Relaxed surfaces of TiGa3 (Pm-3m)

Miller indices refer to the conventional cell with roughly a = 4.0 Å. A slab's termination, or an adsorbate's site, needn't be the most stable one. Unless it was free, the lattice is the bulk crystal's, which may come from another functional.

A (111) slab (21 Ga and 7 Ti atoms), relaxed in r2SCAN:
28
Lattice="5.5877 0 0 2.7939 4.8391 0 0 0 28.3871" pbc="T T F"
Ga 4.205 2.428 7.124
Ga 6.971 2.428 7.124
Ga 5.588 4.823 7.124
Ti 0 0 7.538
Ga 1.431 0.826 9.592
Ga 4.157 0.826 9.592
Ga 2.794 3.187 9.592
Ti 5.588 3.226 9.767
Ti 2.794 1.613 11.94
Ga 5.588 1.607 11.922
Ga 4.186 4.036 11.922
Ga 6.99 4.036 11.922
Ti 0 0 14.194
Ga 2.794 0 14.194
Ga 1.397 2.42 14.194
Ga 4.191 2.42 14.194
Ti 5.588 3.226 16.447
Ga 1.392 0.804 16.465
Ga 4.196 0.804 16.465
Ga 2.794 3.232 16.465
Ti 2.794 1.613 18.62
Ga 5.588 1.652 18.795
Ga 4.225 4.013 18.795
Ga 6.95 4.013 18.795
Ti 0 0 20.849
Ga 2.794 0.016 21.263
Ga 1.411 2.412 21.263
Ga 4.177 2.412 21.263
